Relaxed structures: C2/m NbSb2(10-1) on Pm-3m LiTl(100)

4 cells of NbSb2(10-1) on 12 of LiTl(100), with [101] along [01-1]; the film is strained by +2.7% and −0.5% in the plane and −0.5% along its normal. The learned potential PET-MAD placed the film on the substrate, for up to three pairs of terminations. DFT then relaxed up to 6 Å on each side of the interface, with the rest of the substrate held and the rest of the film rigid, and the same atoms of each slab alone.

The interface (48 Li, 24 Nb, 48 Sb and 48 Tl atoms), relaxed in r2SCAN+rVV10:
168
Lattice="-6.8595 6.8595 0 -10.2893 -10.2893 0 0 0 38.4" pbc="T T F"
Tl -12.004 -5.158 7.029
Tl -8.575 -5.158 7.029
Tl -15.434 -1.728 7.029
Tl -12.004 -1.728 7.029
Tl -8.575 -1.728 7.029
Tl -5.145 -1.728 7.029
Tl -12.004 1.702 7.029
Tl -8.575 1.702 7.029
Tl -5.145 1.702 7.029
Tl -1.715 1.702 7.029
Tl -8.575 5.132 7.029
Tl -5.145 5.132 7.029
Li -10.288 -6.864 8.901
Li -13.717 -3.434 8.901
Li -10.288 -3.434 8.901
Li -6.858 -3.434 8.901
Li -13.717 -0.005 8.901
Li -10.288 -0.005 8.901
Li -6.858 -0.005 8.901
Li -3.428 -0.005 8.901
Li -10.288 3.425 8.901
Li -6.858 3.425 8.901
Li -3.428 3.425 8.901
Li -6.858 6.855 8.901
Tl -8.579 -8.579 10.47
Tl -12.009 -5.149 10.47
Tl -8.579 -5.149 10.47
Tl -5.149 -5.149 10.47
Tl -12.009 -1.719 10.47
Tl -8.579 -1.719 10.47
Tl -5.149 -1.719 10.47
Tl -1.719 -1.719 10.47
Tl -8.579 1.711 10.47
Tl -5.149 1.711 10.47
Tl -1.719 1.711 10.47
Tl -5.149 5.141 10.47
Li -10.289 -6.859 12.179
Li -6.859 -6.859 12.179
Li -13.719 -3.43 12.179
Li -10.289 -3.43 12.179
Li -6.859 -3.43 12.179
Li -3.43 -3.43 12.179
Li -10.289 0 12.179
Li -6.859 0 12.179
Li -3.43 0 12.179
Li 0 0 12.179
Li -6.859 3.43 12.179
Li -3.43 3.43 12.179
Tl -8.574 -8.574 13.894
Tl -12.004 -5.145 13.894
Tl -8.574 -5.145 13.894
Tl -5.145 -5.145 13.894
Tl -12.004 -1.715 13.894
Tl -8.574 -1.715 13.894
Tl -5.145 -1.715 13.894
Tl -1.715 -1.715 13.894
Tl -8.574 1.715 13.894
Tl -5.145 1.715 13.894
Tl -1.715 1.715 13.894
Tl -5.145 5.145 13.894
Li -3.42 -0.106 15.432
Li -6.814 -0.035 15.437
Li -10.262 3.452 15.462
Li -6.856 6.77 15.485
Li -6.859 -6.854 15.588
Li -10.297 -6.804 15.605
Li -13.729 -6.741 15.6
Li -6.881 -3.488 15.592
Li -13.694 -3.417 15.601
Li -10.384 -0.01 15.609
Li -6.829 3.541 15.564
Li -10.334 -3.475 15.777
Tl -1.829 1.543 17.009
Tl -8.496 1.762 16.994
Tl -5.027 -1.735 17.119
Tl -5.131 1.637 17.084
Tl -8.502 -1.597 17.211
Tl -8.75 -8.671 17.377
Tl -15.418 -5.007 17.447
Tl -5.075 -4.997 17.388
Tl -1.733 -1.672 17.422
Tl -12.277 -1.557 17.726
Tl -8.386 -5.414 17.766
Tl -12.051 -5.154 17.826
Li -6.927 3.275 18.741
Li -9.913 0.519 18.84
Li -6.678 0.04 18.879
Li -6.576 -2.947 19.006
Li -3.631 -0.021 19.004
Li -3.602 3.025 18.959
Li -9.918 -3.248 19.052
Li -10.993 -7.808 19.192
Li -10.103 3.597 19.87
Li -7.389 6.215 20.031
Li -12.638 0.995 20.143
Li -14.931 -1.457 20.172
Sb -13.027 -3.593 20.578
Sb -8.031 1.6 20.591
Sb -5.335 4.268 20.612
Sb -10.645 -1.096 20.675
Sb -10.227 -6.193 21.028
Sb -5.243 -1.23 20.961
Sb -2.551 1.417 21.044
Sb -7.862 -3.85 21.096
Nb -12.992 -6.163 21.841
Nb -7.947 -1.076 21.816
Nb -5.319 1.519 21.762
Nb -10.506 -3.61 21.993
Nb -15.201 -3.998 22.521
Nb -10.095 1.104 22.491
Nb -7.479 3.687 22.475
Nb -12.697 -1.459 22.559
Sb -3.499 -2.882 22.82
Sb -8.678 -8.005 22.868
Sb -6.088 -5.465 22.893
Sb -0.916 -0.309 22.872
Sb -7.46 1.079 23.738
Sb -4.886 3.649 23.747
Sb -12.655 -4.054 23.815
Sb -10.058 -1.448 23.818
Sb -11.999 -7.244 24.394
Sb -9.422 -4.682 24.433
Sb -6.865 -2.097 24.379
Sb -4.295 0.479 24.368
Sb -15.998 -3.262 25.15
Sb -10.83 1.899 25.128
Sb -8.27 4.448 25.114
Sb -13.427 -0.68 25.172
Nb -4.218 -2.161 25.621
Nb -1.653 0.402 25.635
Nb -9.368 -7.316 25.66
Nb -6.783 -4.733 25.654
Nb -11.592 -5.086 26.341
Nb -9.02 -2.514 26.341
Nb -6.447 0.059 26.341
Nb -3.875 2.631 26.341
Sb -14.391 -4.859 26.899
Sb -11.819 -2.287 26.899
Sb -9.247 0.286 26.899
Sb -6.674 2.858 26.899
Sb -11.574 -7.67 27.611
Sb -9.002 -5.097 27.611
Sb -6.429 -2.525 27.611
Sb -3.857 0.047 27.611
Sb -15.167 -1.499 28.224
Sb -12.595 1.073 28.224
Sb -10.022 3.645 28.224
Sb -7.45 6.218 28.224
Sb -12.289 -4.385 29.224
Sb -9.717 -1.813 29.224
Sb -7.144 0.759 29.224
Sb -4.572 3.332 29.224
Nb -15.182 -4.061 29.52
Nb -12.609 -1.488 29.52
Nb -10.037 1.084 29.52
Nb -7.465 3.656 29.52
Nb -10.516 -8.725 30.047
Nb -7.943 -6.153 30.047
Nb -5.371 -3.581 30.047
Nb -2.799 -1.008 30.047
Sb -10.63 -6.038 30.954
Sb -8.057 -3.466 30.954
Sb -5.485 -0.893 30.954
Sb -2.913 1.679 30.954
Sb -14.766 -1.901 31.455
Sb -12.194 0.671 31.455
Sb -9.622 3.244 31.455
Sb -7.049 5.816 31.455

The strained slab of C2/m NbSb2(10-1) alone (24 Nb and 48 Sb atoms), relaxed in r2SCAN+rVV10:
72
Lattice="-6.8595 6.8595 0 -10.2893 -10.2893 0 0 0 24" pbc="T T F"
Sb -13.115 -3.567 6.598
Sb -10.543 -0.995 6.598
Sb -7.971 1.577 6.598
Sb -5.398 4.15 6.598
Sb -10.367 -6.316 7.112
Sb -7.795 -3.743 7.112
Sb -5.222 -1.171 7.112
Sb -2.65 1.401 7.112
Nb -13.065 -6.19 7.88
Nb -10.493 -3.617 7.88
Nb -7.92 -1.045 7.88
Nb -5.348 1.527 7.88
Nb -15.266 -3.989 8.456
Nb -12.693 -1.416 8.456
Nb -10.121 1.156 8.456
Nb -7.549 3.728 8.456
Sb -8.711 -7.971 8.81
Sb -6.139 -5.399 8.81
Sb -3.566 -2.826 8.81
Sb -0.994 -0.254 8.81
Sb -12.661 -4.021 9.764
Sb -10.089 -1.449 9.764
Sb -7.517 1.123 9.764
Sb -4.944 3.696 9.764
Sb -12.025 -7.229 10.39
Sb -9.453 -4.657 10.39
Sb -6.881 -2.085 10.39
Sb -4.309 0.488 10.39
Sb -16.005 -3.248 11.113
Sb -13.432 -0.676 11.113
Sb -10.86 1.896 11.113
Sb -8.288 4.469 11.113
Nb -9.377 -7.303 11.623
Nb -6.805 -4.731 11.623
Nb -4.233 -2.159 11.623
Nb -1.66 0.414 11.623
Nb -11.615 -5.07 12.325
Nb -9.043 -2.497 12.325
Nb -6.47 0.075 12.325
Nb -3.898 2.647 12.325
Sb -14.414 -4.843 12.883
Sb -11.842 -2.27 12.883
Sb -9.27 0.302 12.883
Sb -6.697 2.874 12.883
Sb -11.597 -7.653 13.595
Sb -9.025 -5.081 13.595
Sb -6.452 -2.509 13.595
Sb -3.88 0.064 13.595
Sb -15.19 -1.483 14.208
Sb -12.618 1.089 14.208
Sb -10.045 3.662 14.208
Sb -7.473 6.234 14.208
Sb -12.312 -4.369 15.207
Sb -9.74 -1.797 15.207
Sb -7.167 0.776 15.207
Sb -4.595 3.348 15.207
Nb -15.205 -4.044 15.504
Nb -12.632 -1.472 15.504
Nb -10.06 1.1 15.504
Nb -7.488 3.673 15.504
Nb -10.539 -8.709 16.031
Nb -7.966 -6.137 16.031
Nb -5.394 -3.564 16.031
Nb -2.822 -0.992 16.031
Sb -10.652 -6.022 16.938
Sb -8.08 -3.449 16.938
Sb -5.508 -0.877 16.938
Sb -2.935 1.695 16.938
Sb -14.789 -1.885 17.439
Sb -12.217 0.687 17.439
Sb -9.644 3.26 17.439
Sb -7.072 5.832 17.439

The interface (48 Li, 24 Nb, 48 Sb and 48 Tl atoms), relaxed in r2SCAN+rVV10:
168
Lattice="-6.8595 6.8595 0 -10.2893 -10.2893 0 0 0 38.4" pbc="T T F"
Li -10.299 -6.861 6.87
Li -6.869 -6.862 6.87
Li -13.728 -3.432 6.87
Li -10.299 -3.432 6.87
Li -6.869 -3.432 6.87
Li -3.439 -3.432 6.87
Li -10.299 -0.002 6.87
Li -6.869 -0.002 6.87
Li -3.439 -0.002 6.87
Li -0.009 -0.002 6.87
Li -6.869 3.428 6.87
Li -3.439 3.428 6.87
Tl -8.582 -8.575 8.338
Tl -12.012 -5.145 8.338
Tl -8.582 -5.145 8.338
Tl -5.152 -5.145 8.338
Tl -12.012 -1.715 8.338
Tl -8.582 -1.715 8.338
Tl -5.152 -1.715 8.338
Tl -1.722 -1.716 8.338
Tl -8.582 1.714 8.338
Tl -5.152 1.714 8.338
Tl -1.722 1.714 8.338
Tl -5.152 5.144 8.338
Li -10.291 -6.857 10.051
Li -6.861 -6.857 10.051
Li -13.72 -3.428 10.051
Li -10.291 -3.428 10.051
Li -6.861 -3.428 10.051
Li -3.431 -3.428 10.051
Li -10.291 0.002 10.051
Li -6.861 0.002 10.051
Li -3.431 0.002 10.051
Li -0.002 0.002 10.051
Li -6.861 3.432 10.051
Li -3.431 3.432 10.051
Tl -8.574 -8.574 11.711
Tl -12.004 -5.145 11.711
Tl -8.574 -5.145 11.711
Tl -5.145 -5.145 11.711
Tl -12.004 -1.715 11.711
Tl -8.574 -1.715 11.711
Tl -5.145 -1.715 11.711
Tl -1.715 -1.715 11.711
Tl -8.574 1.715 11.711
Tl -5.145 1.715 11.711
Tl -1.715 1.715 11.711
Tl -5.145 5.145 11.711
Li -10.289 -6.859 13.426
Li -6.859 -6.859 13.426
Li -13.719 -3.43 13.426
Li -10.289 -3.43 13.426
Li -6.859 -3.43 13.426
Li -3.43 -3.43 13.426
Li -10.289 0 13.426
Li -6.859 0 13.426
Li -3.43 0 13.426
Li 0 0 13.426
Li -6.859 3.43 13.426
Li -3.43 3.43 13.426
Tl -11.943 1.654 14.879
Tl -8.588 -1.701 15.035
Tl -8.727 -5.305 15.106
Tl -12.149 -1.789 15.09
Tl -4.984 -1.562 15.105
Tl -8.499 1.859 15.09
Tl -12.104 -5.203 15.216
Tl -5.086 1.815 15.216
Tl -5.162 5.163 15.356
Tl -11.959 -8.617 15.494
Tl -1.585 -1.586 15.649
Tl -15.561 -1.844 15.65
Li -6.747 -3.54 16.11
Li -10.333 0.046 16.49
Li -10.405 -3.408 16.59
Li -6.88 0.115 16.591
Li -13.518 0.198 16.712
Li -10.484 3.23 16.711
Li -3.441 3.442 16.999
Li -10.495 -6.492 17.504
Li -3.792 0.207 17.501
Li -13.392 -3.933 17.859
Li -6.355 3.106 17.855
Tl -8.324 -4.309 18.058
Tl -5.972 -1.964 18.058
Tl -11.359 -1.619 18.437
Tl -8.667 1.076 18.436
Li -11.442 -9.132 18.501
Tl -16.303 -4.272 18.545
Tl -14.625 -1.047 18.935
Tl -11.931 1.648 18.888
Tl -9.237 4.341 18.934
Tl -13.761 -6.811 19.872
Tl -11.273 -4.373 19.952
Tl -5.91 0.991 19.95
Tl -8.661 -1.62 20.071
Sb -10.482 -7.521 20.618
Sb -2.761 0.198 20.618
Sb -7.905 -4.973 20.837
Sb -5.31 -2.377 20.837
Sb -14.599 -3.408 21.117
Sb -6.875 4.316 21.118
Sb -12.05 -0.826 21.279
Sb -9.457 1.767 21.279
Nb -10.47 -10.102 21.933
Nb -7.918 -7.569 22.007
Nb -5.312 -4.971 22.033
Nb -2.714 -2.365 22.006
Nb -12.671 -7.9 22.562
Nb -10.122 -5.349 22.581
Nb -7.525 -2.757 22.625
Nb -4.933 -0.16 22.581
Sb -12.972 -5.058 22.982
Sb -10.389 -2.506 23.023
Sb -7.776 0.107 23.023
Sb -5.223 2.69 22.983
Sb -10.074 -7.96 23.875
Sb -7.51 -5.37 23.919
Sb -4.912 -2.773 23.919
Sb -2.322 -0.209 23.875
Sb -16.297 -4.275 24.513
Sb -13.716 -1.72 24.533
Sb -11.136 0.853 24.542
Sb -8.563 3.433 24.533
Sb -13.426 -7.145 25.234
Sb -10.866 -4.584 25.25
Sb -5.697 0.585 25.25
Sb -8.281 -2 25.268
Nb -13.666 -4.341 25.782
Nb -11.085 -1.776 25.791
Nb -8.505 0.804 25.791
Nb -5.94 3.385 25.782
Nb -9.031 -8.971 26.467
Nb -6.459 -6.398 26.467
Nb -3.887 -3.826 26.467
Nb -1.314 -1.254 26.467
Sb -11.831 -8.744 27.025
Sb -9.258 -6.171 27.025
Sb -6.686 -3.599 27.025
Sb -4.114 -1.027 27.025
Sb -15.873 -4.695 27.737
Sb -13.301 -2.122 27.737
Sb -10.728 0.45 27.737
Sb -8.156 3.022 27.737
Sb -12.606 -5.384 28.35
Sb -10.034 -2.812 28.35
Sb -7.462 -0.239 28.35
Sb -4.889 2.333 28.35
Sb -9.728 -8.27 29.349
Sb -7.156 -5.697 29.349
Sb -4.584 -3.125 29.349
Sb -2.011 -0.553 29.349
Nb -12.621 -7.945 29.646
Nb -10.049 -5.373 29.646
Nb -7.476 -2.8 29.646
Nb -4.904 -0.228 29.646
Nb -14.814 -5.75 30.173
Nb -12.242 -3.178 30.173
Nb -9.67 -0.606 30.173
Nb -7.098 1.967 30.173
Sb -14.928 -3.063 31.08
Sb -12.356 -0.491 31.08
Sb -9.784 2.081 31.08
Sb -7.211 4.654 31.08
Sb -12.206 -5.786 31.581
Sb -9.633 -3.213 31.581
Sb -7.061 -0.641 31.581
Sb -4.489 1.931 31.581
